Relaxed crystal structures

ScCu4Sn (I-4m2), no spin, relaxed in r2SCAN:
{"group": "I-4m2", "cell": {"a": 4.857, "c": 7.434}, "sites": [["Sc", "2a", 0, 0, 0], ["Sn", "2c", 0, 0.5, 0.25], ["Cu", "8i", 0.2489, 0, 0.3721]]}

Ba2Cu6As3 (C2/m), relaxed in r2SCAN:
{"group": "C2/m", "cell": {"a": 17.614, "b": 3.959, "c": 6.567, "beta": 98.6}, "sites": [["Ba", "4i", 0.642, 0, 1.1137], ["Cu", "4i", 0.4846, 0, 0.3119], ["Cu", "4i", 0.0691, 0, 0.5107], ["Cu", "4i", 0.2123, 0, 0.5173], ["As", "2a", 0, 0, 0], ["As", "4i", 0.6611, 0, 0.6381]]}
